Relaxed point defects in Ga3SiCN3 (Pm)

Each is one defect in a periodic cell, named by the atoms that it adds and removes. Nearby atoms may have rearranged, and its site needn't be the most stable one. Unless it was free, the lattice is the bulk crystal's, which may come from another functional.

Cr in place of one Ga atom (C8CrGa23N24Si8, charge +3), relaxed in r2SCAN:
64
Lattice="-5.1097 6.2905 -5.4564 -5.1097 -6.2905 -5.4564 -5.173 6.2905 5.4568" pbc="T T T"
N -8.423 1.572 -8.329
N -8.465 -1.572 -8.185
Si -10.306 1.572 -8.202
C -10.822 3.139 -7.372
Ga -7.662 -0.061 -7.25
Ga -7.663 3.203 -7.249
Ga -5.197 -3.154 -5.457
Ga -10.25 0.015 -5.46
Ga -10.25 3.127 -5.461
Ga -10.251 6.227 -5.49
N -8.295 0.004 -5.44
Ga -5.1 -0.002 -5.447
N -8.295 3.136 -5.438
Ga -5.1 3.144 -5.447
N -8.316 6.291 -5.417
Ga -7.69 -1.569 -4.505
Ga -7.668 1.57 -4.525
Ga -12.801 4.677 -4.468
Ga -7.689 4.711 -4.506
N -5.749 -4.719 -4.423
N -5.704 -1.578 -4.417
N -10.858 1.571 -4.412
N -5.7 1.571 -4.417
N -10.853 4.717 -4.409
N -5.703 4.721 -4.418
N -8.488 -1.561 -2.711
Si -5.135 -1.584 -2.731
N -3.353 -1.576 -2.729
Si -10.279 1.572 -2.734
N -8.496 1.57 -2.736
Si -5.129 1.57 -2.733
N -3.351 1.57 -2.729
Si -10.269 4.714 -2.72
N -8.488 4.702 -2.712
Si -5.137 4.726 -2.731
N -8.529 7.863 -2.731
Si -10.293 7.861 -2.646
Ga -7.706 0.015 -1.886
C -5.732 -0.003 -1.916
C -10.862 3.143 -1.911
Ga -7.707 3.126 -1.888
C -5.733 3.143 -1.916
C -10.866 6.278 -1.904
C -5.712 6.294 -1.916
C -10.866 9.444 -1.904
Ga -2.584 0.012 -1.812
Ga -2.585 3.129 -1.811
Ga -7.719 6.29 -1.828
Ga -7.719 9.434 -1.825
Ga -0.086 0.006 -0.001
N -3.208 3.142 0.04
Ga -5.142 3.204 -0.034
N -8.318 6.27 0.019
N -8.318 9.453 0.022
N -8.27 0.137 0.105
N -8.272 3.008 0.104
Cr -7.742 1.574 0.959
Ga -2.616 1.571 0.956
N -5.742 4.715 1.047
Ga -7.69 4.756 0.988
Ga -7.715 7.86 0.951
N -5.954 1.571 1.064
Si -5.159 4.719 2.736
C -5.751 6.291 3.545

Cr in place of one Ga atom (C8CrGa23N24Si8, charge +1, atomic moments summing to 1.8 μB), loosely relaxed in r2SCAN:
64
Lattice="-5.1097 6.2905 -5.4564 -5.1097 -6.2905 -5.4564 -5.173 6.2905 5.4568" pbc="T T T"
N -8.467 -1.578 -8.182
Si -10.27 1.571 -8.19
N -8.457 1.572 -8.236
C -10.834 3.142 -7.371
Ga -7.682 -0.021 -7.274
Ga -7.682 3.163 -7.273
Ga -5.145 -3.151 -5.456
Ga -10.251 0.004 -5.46
Ga -10.252 3.137 -5.46
Ga -10.26 6.275 -5.466
N -8.294 0.003 -5.436
N -8.294 3.139 -5.435
N -13.417 6.343 -5.395
N -8.306 6.291 -5.42
Ga -7.69 -1.572 -4.507
Ga -7.678 1.57 -4.512
Ga -12.815 4.702 -4.485
Ga -7.69 4.714 -4.507
N -5.729 -4.719 -4.415
N -5.711 -1.576 -4.416
N -10.856 1.571 -4.412
N -5.708 1.571 -4.416
N -10.852 4.712 -4.413
N -5.711 4.718 -4.417
N -8.495 -1.565 -2.718
Si -5.139 -1.575 -2.728
N -3.357 -1.571 -2.725
Si -10.281 1.57 -2.729
N -8.497 1.571 -2.731
Si -5.135 1.571 -2.729
N -3.354 1.571 -2.727
Si -10.28 4.714 -2.723
N -8.496 4.707 -2.719
Si -5.14 4.718 -2.728
Si -10.29 7.862 -2.705
N -8.508 7.863 -2.73
C -5.729 -0.003 -1.916
C -10.868 3.142 -1.91
C -5.73 3.144 -1.916
C -10.87 6.285 -1.91
C -5.725 6.29 -1.914
C -10.869 9.438 -1.91
Ga -7.713 0.007 -1.845
Ga -2.585 0.004 -1.813
Ga -7.713 3.135 -1.845
Ga -2.585 3.138 -1.813
Ga -7.723 6.288 -1.824
Ga -7.722 9.436 -1.823
Ga -0.035 0.003 0.001
N -3.197 3.142 0.036
Ga -5.151 3.157 -0.011
Ga -10.282 6.289 -0.001
N -8.323 6.279 0.025
Ga -10.282 9.434 0
N -8.323 9.444 0.026
N -8.309 3.09 0.063
Cr -7.738 1.571 0.948
N -5.809 1.572 1.049
Ga -2.592 1.571 0.953
Ga -7.705 4.731 0.972
N -5.743 4.72 1.044
Ga -7.717 7.861 0.953
Si -5.169 4.719 2.733
C -5.758 6.289 3.547

Cr in place of one Ga atom (C8CrGa23N24Si8, charge -1, atomic moments summing to 3.2 μB), loosely relaxed in r2SCAN:
64
Lattice="-5.1097 6.2905 -5.4564 -5.1097 -6.2905 -5.4564 -5.173 6.2905 5.4568" pbc="T T T"
N -8.47 -1.577 -8.178
Si -10.26 1.589 -8.171
N -8.47 1.578 -8.178
Ga -7.698 0.001 -7.28
Ga -7.687 3.149 -7.278
C -10.836 3.165 -7.348
Ga -10.246 3.165 -5.457
N -13.415 6.292 -5.451
N -8.291 0.001 -5.429
N -8.291 3.148 -5.431
N -8.264 6.291 -5.425
Ga -7.675 -1.574 -4.511
Ga -7.675 1.576 -4.511
Ga -12.84 4.729 -4.512
Ga -7.672 4.708 -4.49
N -5.74 -4.64 -4.353
N -5.706 -1.563 -4.416
N -10.847 1.597 -4.442
N -5.706 1.564 -4.416
N -5.74 4.641 -4.352
N -10.849 4.734 -4.409
N -8.49 -1.578 -2.741
Si -5.137 -1.57 -2.729
N -3.354 -1.572 -2.73
Si -10.279 1.568 -2.739
N -8.491 1.579 -2.741
Si -5.137 1.571 -2.729
N -3.354 1.574 -2.73
Si -10.284 4.721 -2.72
N -8.502 4.718 -2.715
Si -5.15 4.703 -2.714
Si -10.284 7.862 -2.72
N -8.503 7.864 -2.716
C -5.721 0 -1.912
C -10.87 3.148 -1.92
C -5.727 3.126 -1.891
C -10.875 6.291 -1.907
C -5.728 6.291 -1.905
C -10.87 9.435 -1.92
Ga -7.728 0.001 -1.828
Ga -2.553 0.001 -1.831
Ga -7.72 3.138 -1.816
Ga -2.578 3.143 -1.821
Ga -7.718 6.291 -1.816
Ga -7.72 9.444 -1.816
Ga -5.121 0.001 -0.007
Ga -10.283 3.119 -0.005
N -8.324 3.147 0.03
Ga -5.137 3.127 -0.001
N -3.182 3.144 0.026
Ga -10.276 6.291 0
N -8.319 6.291 0.033
Ga -5.142 6.291 0.001
N -8.324 9.436 0.031
Ga -10.283 9.464 -0.005
Ga -7.731 1.563 0.945
N -5.74 1.558 1.047
Ga -2.562 1.584 0.967
Ga -7.707 4.714 0.951
N -5.737 4.695 1.014
Ga -7.707 7.868 0.951
Si -5.169 4.724 2.718
C -5.759 6.291 3.427
Cr -5.186 6.291 5.427

Cr in place of one Ga atom (C8CrGa23N24Si8, charge -3, atomic moments summing to 3.4 μB), loosely relaxed in r2SCAN:
64
Lattice="-5.1097 6.2905 -5.4564 -5.1097 -6.2905 -5.4564 -5.173 6.2905 5.4568" pbc="T T T"
N -8.492 -1.58 -8.177
Si -10.292 1.572 -8.148
N -8.577 1.572 -8.031
C -10.878 3.159 -7.36
Ga -7.692 0.025 -7.325
Ga -7.693 3.118 -7.323
Ga -10.239 3.16 -5.476
N -13.495 6.221 -5.494
N -8.288 -0.009 -5.435
N -8.289 3.153 -5.434
N -8.267 6.279 -5.446
Ga -7.684 -1.571 -4.513
Ga -7.688 1.572 -4.52
Ga -7.685 4.714 -4.512
Ga -12.83 4.77 -4.506
N -5.737 -4.72 -4.392
N -5.721 -1.571 -4.409
N -10.846 1.571 -4.426
N -5.716 1.572 -4.406
N -10.851 4.717 -4.412
N -5.721 4.713 -4.408
N -8.51 -1.584 -2.75
Si -5.159 -1.573 -2.716
N -3.382 -1.569 -2.721
Si -10.291 1.57 -2.726
N -8.514 1.572 -2.745
Si -5.158 1.571 -2.716
N -3.368 1.573 -2.727
Si -10.293 4.72 -2.725
N -8.51 4.724 -2.749
Si -5.159 4.715 -2.716
Si -10.264 7.862 -2.738
N -8.473 7.862 -2.684
C -5.743 0.002 -1.916
C -10.889 3.144 -1.933
C -5.741 3.139 -1.916
C -10.864 6.287 -1.903
C -5.767 6.274 -1.904
C -10.865 9.435 -1.904
Ga -7.737 0.005 -1.802
Ga -2.587 -0.007 -1.835
Ga -7.736 3.137 -1.8
Ga -2.585 3.151 -1.832
Ga -7.739 6.271 -1.798
Ga -7.739 9.452 -1.797
Ga -10.275 0.015 -0.017
Ga -5.124 0 -0.015
Ga -10.274 3.126 -0.017
Ga -5.123 3.142 -0.015
N -8.384 3.21 -0.034
N -3.157 3.153 0.013
Ga -10.267 6.29 -0.007
Ga -5.129 6.273 -0.02
Ga -10.269 9.434 -0.008
N -8.319 6.293 0.053
N -8.321 9.433 0.054
Ga -7.721 4.664 0.949
N -5.509 1.572 1.019
Ga -2.594 1.57 0.962
N -5.743 4.715 1.042
Ga -7.712 7.863 0.954
Cr -7.586 1.567 1.066
Si -5.184 4.712 2.729
C -5.781 6.287 3.524

Cr in place of one Ga atom (C8CrGa23N24Si8, charge -2, atomic moments summing to 3.8 μB), loosely relaxed in r2SCAN:
64
Lattice="-5.1097 6.2905 -5.4564 -5.1097 -6.2905 -5.4564 -5.173 6.2905 5.4568" pbc="T T T"
N -8.481 -1.581 -8.177
Si -10.278 1.572 -8.156
N -8.566 1.574 -8.033
C -10.871 3.163 -7.361
Ga -7.691 0.026 -7.323
Ga -7.694 3.118 -7.317
Ga -10.245 3.152 -5.468
N -13.507 6.205 -5.501
N -8.289 -0.011 -5.432
N -8.291 3.154 -5.428
N -8.272 6.281 -5.441
Ga -7.686 -1.573 -4.51
Ga -7.696 1.571 -4.521
Ga -7.688 4.716 -4.507
Ga -12.838 4.766 -4.508
N -5.737 -4.72 -4.401
N -5.724 -1.57 -4.407
N -10.849 1.572 -4.426
N -5.719 1.571 -4.415
N -10.853 4.717 -4.421
N -5.727 4.712 -4.407
N -8.51 -1.585 -2.749
Si -5.151 -1.573 -2.724
N -3.371 -1.569 -2.723
Si -10.284 1.571 -2.736
N -8.505 1.573 -2.745
Si -5.149 1.571 -2.725
N -3.367 1.572 -2.726
Si -10.284 4.721 -2.733
N -8.508 4.725 -2.745
Si -5.151 4.715 -2.724
Si -10.251 7.863 -2.74
N -8.461 7.862 -2.683
C -5.738 0 -1.918
C -10.884 3.141 -1.932
C -5.737 3.142 -1.918
C -10.86 6.291 -1.905
C -5.759 6.27 -1.904
C -10.863 9.433 -1.905
Ga -7.737 0.002 -1.804
Ga -2.587 -0.006 -1.831
Ga -7.735 3.139 -1.797
Ga -2.584 3.149 -1.829
Ga -7.734 6.272 -1.796
Ga -7.736 9.454 -1.795
Ga -5.137 0.011 -0.004
Ga -10.279 3.136 -0.006
Ga -5.135 3.135 -0.006
N -8.386 3.217 -0.03
N -3.162 3.152 0.016
Ga -10.276 6.281 0.001
Ga -5.134 6.282 -0.012
Ga -10.277 9.443 0
N -8.324 6.298 0.054
N -8.325 9.43 0.056
Ga -7.729 4.673 0.946
Cr -7.596 1.55 1.036
N -5.517 1.575 1.03
Ga -2.598 1.571 0.962
N -5.746 4.716 1.035
Ga -7.713 7.864 0.958
Si -5.176 4.712 2.722
C -5.778 6.292 3.522
Ga -5.177 6.293 5.447

Cr in place of one Ga atom (C8CrGa23N24Si8, atomic moments summing to 2.6 μB), loosely relaxed in r2SCAN:
64
Lattice="-5.1097 6.2905 -5.4564 -5.1097 -6.2905 -5.4564 -5.173 6.2905 5.4568" pbc="T T T"
N -8.47 -1.579 -8.181
Si -10.286 1.571 -8.171
N -8.53 1.571 -8.163
C -10.855 3.154 -7.366
Ga -7.704 0 -7.28
Ga -7.705 3.142 -7.278
Ga -10.256 3.143 -5.462
Ga -5.12 -3.154 -5.45
N -8.297 0.002 -5.429
N -8.298 3.142 -5.426
N -13.436 6.309 -5.403
N -8.28 6.281 -5.43
Ga -5.121 6.297 -5.449
Ga -7.685 -1.569 -4.504
Ga -7.689 1.571 -4.503
Ga -12.826 4.713 -4.496
Ga -7.685 4.712 -4.503
N -5.734 -4.719 -4.409
N -5.713 -1.571 -4.417
N -10.859 1.571 -4.414
N -5.716 1.571 -4.42
N -10.854 4.716 -4.416
N -5.713 4.713 -4.417
N -8.501 -1.568 -2.724
Si -5.144 -1.572 -2.729
N -3.361 -1.571 -2.724
Si -10.282 1.571 -2.726
N -8.5 1.571 -2.724
Si -5.142 1.571 -2.731
N -3.359 1.571 -2.727
Si -10.282 4.714 -2.728
N -8.5 4.711 -2.722
Si -5.144 4.714 -2.729
Si -10.268 7.862 -2.745
N -8.487 7.862 -2.72
C -5.732 -0.002 -1.919
C -10.868 3.143 -1.911
C -5.732 3.143 -1.92
C -10.878 6.294 -1.928
C -5.744 6.278 -1.909
C -10.879 9.429 -1.928
Ga -7.722 0.004 -1.813
Ga -2.579 -0.001 -1.82
Ga -7.721 3.138 -1.812
Ga -2.579 3.143 -1.819
Ga -7.729 6.284 -1.817
Ga -7.73 9.441 -1.817
Ga -5.123 -0.01 -0.019
Ga -5.123 3.152 -0.02
N -3.17 3.153 0.027
Ga -10.292 6.289 -0.012
N -8.333 6.284 0.03
Ga -5.146 6.289 -0.005
Ga -10.293 9.433 -0.012
N -8.334 9.439 0.031
N -8.325 3.123 0.053
Ga -2.59 1.571 0.949
Cr -7.68 1.571 0.987
N -5.657 1.572 1.002
Ga -7.716 4.72 0.96
N -5.744 4.717 1.04
Ga -7.723 7.862 0.953
Si -5.174 4.719 2.728
C -5.759 6.289 3.545

Cr in place of one Ga atom (C8CrGa23N24Si8, charge +2, atomic moments summing to 0.9 μB), loosely relaxed in r2SCAN:
64
Lattice="-5.1097 6.2905 -5.4564 -5.1097 -6.2905 -5.4564 -5.173 6.2905 5.4568" pbc="T T T"
N -8.458 1.563 -8.295
N -8.47 -1.582 -8.183
Si -10.289 1.566 -8.204
C -10.833 3.134 -7.376
Ga -7.675 -0.042 -7.269
Ga -7.677 3.169 -7.27
Ga -5.175 -3.16 -5.462
Ga -10.254 3.125 -5.466
Ga -10.259 6.25 -5.485
N -8.296 -0.002 -5.443
N -8.297 3.13 -5.443
N -8.314 6.284 -5.421
N -13.383 6.371 -5.363
Ga -7.693 -1.577 -4.51
Ga -7.675 1.564 -4.524
Ga -12.807 4.68 -4.473
Ga -7.692 4.704 -4.511
N -5.741 -4.726 -4.427
N -5.707 -1.585 -4.424
N -10.859 1.564 -4.416
N -5.706 1.566 -4.419
N -10.852 4.707 -4.417
N -5.706 4.716 -4.422
N -8.495 -1.569 -2.716
Si -5.141 -1.589 -2.735
N -3.359 -1.58 -2.728
Si -10.282 1.565 -2.736
N -8.499 1.565 -2.738
Si -5.135 1.564 -2.736
N -3.355 1.565 -2.73
Si -10.278 4.711 -2.728
N -8.494 4.697 -2.717
Si -5.142 4.719 -2.733
Si -10.303 7.855 -2.691
N -8.524 7.856 -2.736
Ga -7.714 0.005 -1.871
C -5.735 -0.01 -1.921
C -10.865 3.138 -1.915
Ga -7.714 3.123 -1.872
C -5.736 3.138 -1.921
C -10.871 6.277 -1.911
C -5.723 6.288 -1.921
C -10.873 9.433 -1.912
Ga -2.587 0.001 -1.815
Ga -2.587 3.129 -1.813
Ga -7.725 6.286 -1.828
Ga -7.725 9.426 -1.826
Ga -0.065 -0.001 -0.007
N -3.206 3.135 0.036
Ga -5.151 3.169 -0.028
Ga -10.279 6.284 -0.003
N -8.322 6.268 0.02
Ga -5.144 6.293 -0.01
Ga -10.281 9.428 -0.004
N -8.323 9.443 0.022
N -8.272 3.047 0.095
Cr -7.746 1.562 0.941
Ga -7.719 7.855 0.948
N -5.879 1.564 1.047
Ga -2.607 1.565 0.952
Ga -7.696 4.741 0.981
N -5.742 4.712 1.04
Si -5.168 4.709 2.73
C -5.755 6.283 3.541
